Relaxed structures: P-3m1 Sb2Te(0001) on P-6m2 LiPd(0001)

3 cells of Sb2Te(0001) on 7 of LiPd(0001), with [1-100] along [5-4-10]; the film is strained by −2.3% and −2.3% in the plane and +3.8% along its normal. The learned potential PET-MAD placed the film on the substrate, for up to three pairs of terminations. DFT then relaxed up to 6 Å on each side of the interface, with the rest of the substrate held and the rest of the film rigid, and the same atoms of each slab alone.

The interface (21 Li, 21 Pd, 18 Sb and 9 Te atoms), relaxed in r2SCAN+rVV10:
69
Lattice="-1.3801 7.1713 0 -5.5204 -4.7808 0 0 0 43.2" pbc="T T F"
Pd -5.52 -3.192 7.555
Pd -4.14 -0.801 7.555
Pd -1.38 -0.801 7.555
Pd -5.52 1.589 7.555
Pd -2.76 1.589 7.555
Pd -4.14 3.98 7.555
Pd -1.38 3.98 7.555
Li -4.142 -2.397 9.534
Li -5.523 -0.007 9.534
Li -2.762 -0.007 9.534
Li -4.143 2.383 9.534
Li -1.382 2.383 9.534
Li -2.762 4.774 9.534
Li -1.382 7.164 9.534
Pd -5.518 -3.185 11.619
Pd -4.138 -0.795 11.619
Pd -1.377 -0.795 11.619
Pd -5.518 1.596 11.619
Pd -2.757 1.596 11.619
Pd -4.138 3.986 11.619
Pd -1.377 3.986 11.619
Li -4.126 -2.377 13.634
Li -5.516 -0.029 13.642
Li -0.011 0.009 13.631
Li -4.131 2.388 13.631
Li -1.405 2.409 13.64
Li -2.73 4.802 13.639
Li -2.762 0.006 13.655
Pd -5.522 1.588 15.646
Pd -5.521 -3.151 15.657
Pd -1.412 -0.809 15.727
Pd -4.133 -0.746 15.746
Pd -2.715 1.582 15.738
Pd -4.115 3.996 15.661
Pd -1.377 3.995 15.779
Li -5.526 -4.743 17.478
Li -4.106 -2.392 17.541
Li -4.151 2.385 17.506
Li -5.569 0.097 17.82
Li -1.287 2.41 17.864
Li -2.789 4.736 17.857
Li -2.756 0.03 18.055
Te -4.628 -1.457 19.896
Te -3.207 2.527 19.888
Te -1.854 6.473 19.875
Sb -5.052 0.915 21.863
Sb -0.925 1.71 21.862
Sb -3.668 4.913 21.859
Te -5.516 3.313 23.734
Te -2.758 0.126 23.765
Te -1.375 4.108 23.756
Sb -4.585 -1.472 25.931
Sb -3.205 2.512 25.931
Sb -1.825 6.496 25.931
Te -5.047 0.92 27.672
Te -0.906 1.716 27.672
Te -3.667 4.904 27.672
Sb -2.749 0.122 30.365
Sb -5.51 3.31 30.365
Sb -1.369 4.106 30.365
Sb -4.593 -1.476 31.926
Sb -3.212 2.508 31.926
Sb -1.832 6.493 31.926
Sb -5.05 0.916 34.297
Sb -0.91 1.713 34.297
Sb -3.67 4.9 34.297
Sb -2.749 0.121 35.858
Sb -5.51 3.308 35.858
Sb -1.369 4.105 35.858

The strained slab of P-3m1 Sb2Te(0001) alone (18 Sb and 9 Te atoms), relaxed in r2SCAN+rVV10:
27
Lattice="-1.3801 7.1713 0 -5.5204 -4.7808 0 0 0 28.8" pbc="T T F"
Te -4.595 -1.45 6.577
Te -3.215 2.534 6.577
Te -1.835 6.518 6.577
Sb -5.052 0.939 8.287
Sb -0.911 1.736 8.287
Sb -3.671 4.923 8.287
Te -2.754 0.143 10.3
Te -5.514 3.33 10.3
Te -1.374 4.127 10.3
Sb -4.593 -1.454 12.291
Sb -3.213 2.53 12.291
Sb -1.833 6.514 12.291
Te -5.054 0.938 14.032
Te -0.914 1.735 14.032
Te -3.674 4.922 14.032
Sb -2.757 0.141 16.726
Sb -5.517 3.328 16.726
Sb -1.377 4.125 16.726
Sb -4.6 -1.457 18.286
Sb -3.22 2.527 18.286
Sb -1.84 6.511 18.286
Sb -5.058 0.935 20.658
Sb -0.917 1.732 20.658
Sb -3.678 4.919 20.658
Sb -2.757 0.139 22.219
Sb -5.517 3.326 22.219
Sb -1.377 4.123 22.219

The interface (21 Li, 21 Pd, 18 Sb and 9 Te atoms), relaxed in r2SCAN+rVV10:
69
Lattice="-1.3801 7.1713 0 -5.5204 -4.7808 0 0 0 40.96" pbc="T T F"
Li -4.14 -2.397 6.551
Li -5.52 -0.007 6.551
Li -2.76 -0.007 6.551
Li -4.14 2.384 6.551
Li -1.38 2.384 6.551
Li -2.76 4.774 6.551
Li -1.38 7.165 6.551
Pd -5.521 -3.193 8.458
Pd -4.141 -0.803 8.458
Pd -1.38 -0.803 8.458
Pd -5.521 1.588 8.458
Pd -2.76 1.588 8.458
Pd -4.14 3.978 8.458
Pd -1.38 3.978 8.458
Li -4.137 -2.391 10.514
Li -5.517 -0.001 10.514
Li -2.757 -0.001 10.514
Li -6.897 2.39 10.514
Li -4.137 2.39 10.514
Li -1.377 2.39 10.514
Li -2.757 4.78 10.514
Pd -5.516 -3.187 12.547
Pd -4.128 -0.803 12.548
Pd -1.382 -0.781 12.546
Pd -5.519 1.601 12.544
Pd -4.146 3.983 12.544
Pd -1.381 3.983 12.529
Pd -2.771 1.588 12.551
Li -5.484 -0.005 14.534
Li -2.783 4.817 14.539
Li -1.398 2.342 14.565
Li -6.887 2.377 14.643
Li -4.161 -2.399 14.656
Li -2.768 0.002 14.727
Li -4.116 2.41 14.657
Pd -1.383 3.985 16.442
Pd -5.541 -3.172 16.717
Pd -4.182 -0.806 16.721
Pd -1.355 -0.828 16.705
Pd -5.523 1.559 16.653
Pd -4.113 3.999 16.688
Pd -2.748 1.623 16.76
Sb -5.491 3.101 18.84
Sb -2.744 -0.082 18.877
Sb -1.356 3.862 19.017
Sb -4.546 -1.713 20.529
Sb -3.228 2.279 20.542
Sb -1.813 6.308 20.511
Sb -5.054 0.693 22.838
Sb -0.911 1.502 22.828
Sb -3.66 4.685 22.833
Sb -2.746 -0.098 24.415
Sb -5.506 3.089 24.415
Sb -1.366 3.886 24.415
Te -4.585 -1.694 27.113
Te -3.204 2.29 27.113
Te -1.824 6.274 27.113
Sb -5.043 0.696 28.853
Sb -0.903 1.493 28.853
Sb -3.663 4.68 28.853
Te -2.747 -0.1 30.826
Te -5.507 3.088 30.826
Te -1.367 3.884 30.826
Sb -4.59 -1.698 32.837
Sb -3.21 2.286 32.837
Sb -1.83 6.27 32.837
Te -5.046 0.697 34.561
Te -0.906 1.494 34.561
Te -3.666 4.681 34.561

The strained slab of P-3m1 Sb2Te(0001) alone (18 Sb and 9 Te atoms), relaxed in r2SCAN+rVV10:
27
Lattice="-1.3801 7.1713 0 -5.5204 -4.7808 0 0 0 28.8" pbc="T T F"
Sb -2.739 -0.11 6.571
Sb -5.499 3.08 6.571
Sb -1.361 3.875 6.572
Sb -4.582 -1.702 8.126
Sb -3.2 2.28 8.125
Sb -1.819 6.267 8.125
Sb -5.043 0.688 10.519
Sb -0.903 1.485 10.519
Sb -3.663 4.671 10.518
Sb -2.742 -0.109 12.073
Sb -5.502 3.078 12.073
Sb -1.362 3.875 12.073
Te -4.58 -1.705 14.771
Te -3.2 2.279 14.771
Te -1.82 6.263 14.771
Sb -5.039 0.685 16.51
Sb -0.899 1.481 16.51
Sb -3.659 4.669 16.51
Te -2.742 -0.111 18.484
Te -5.503 3.076 18.484
Te -1.362 3.873 18.484
Sb -4.586 -1.709 20.495
Sb -3.206 2.275 20.495
Sb -1.826 6.259 20.495
Te -5.042 0.686 22.218
Te -0.902 1.483 22.218
Te -3.662 4.67 22.218

The interface (21 Li, 21 Pd, 18 Sb and 9 Te atoms), relaxed in r2SCAN+rVV10:
69
Lattice="-1.3801 7.1713 0 -5.5204 -4.7808 0 0 0 40.96" pbc="T T F"
Pd -5.52 -3.192 6.528
Pd -4.14 -0.801 6.528
Pd -1.38 -0.801 6.528
Pd -5.52 1.589 6.528
Pd -2.76 1.589 6.528
Pd -4.14 3.98 6.528
Pd -1.38 3.98 6.528
Li -4.142 -2.397 8.506
Li -5.523 -0.007 8.506
Li -2.762 -0.007 8.506
Li -4.143 2.383 8.506
Li -1.382 2.383 8.506
Li -2.762 4.774 8.506
Li -1.382 7.164 8.506
Pd -5.518 -3.185 10.591
Pd -4.138 -0.795 10.591
Pd -1.377 -0.795 10.591
Pd -5.518 1.596 10.591
Pd -2.757 1.596 10.591
Pd -4.138 3.986 10.591
Pd -1.377 3.986 10.591
Li -4.145 -2.403 12.614
Li -5.519 -0.007 12.607
Li -2.762 -0.006 12.61
Li -0.016 0.021 12.614
Li -4.13 2.399 12.607
Li -1.366 2.402 12.613
Li -2.746 4.788 12.616
Pd -5.532 1.591 14.622
Pd -2.727 1.589 14.649
Pd -5.515 -3.175 14.739
Pd -4.131 -0.798 14.679
Pd -1.365 -0.804 14.704
Pd -4.136 4.027 14.669
Pd -1.396 3.974 14.711
Li -4.145 2.401 16.441
Li -5.509 0.011 16.574
Li -2.766 0.028 16.631
Li -6.855 2.39 16.704
Li -4.152 -2.386 16.795
Li -1.407 2.38 16.82
Li -2.769 4.778 16.807
Sb -5.623 -1.049 19.036
Sb -1.478 -0.227 19.044
Sb -4.245 2.967 18.952
Sb -3.316 -1.847 20.641
Sb -6.074 1.371 20.631
Sb -1.952 2.167 20.659
Sb -5.176 -3.413 22.882
Sb -3.792 0.569 22.902
Sb -2.407 4.557 22.892
Sb -5.633 -1.022 24.492
Sb -1.492 -0.225 24.492
Sb -4.252 2.962 24.492
Te -3.331 -1.821 27.19
Te -6.091 1.367 27.19
Te -1.951 2.164 27.19
Sb -5.17 -3.415 28.93
Sb -3.79 0.569 28.93
Sb -2.409 4.553 28.93
Te -5.633 -1.023 30.903
Te -1.493 -0.226 30.903
Te -4.253 2.961 30.903
Sb -3.336 -1.824 32.914
Sb -6.096 1.363 32.914
Sb -1.956 2.16 32.914
Te -5.173 -3.413 34.637
Te -3.793 0.571 34.637
Te -2.413 4.555 34.637
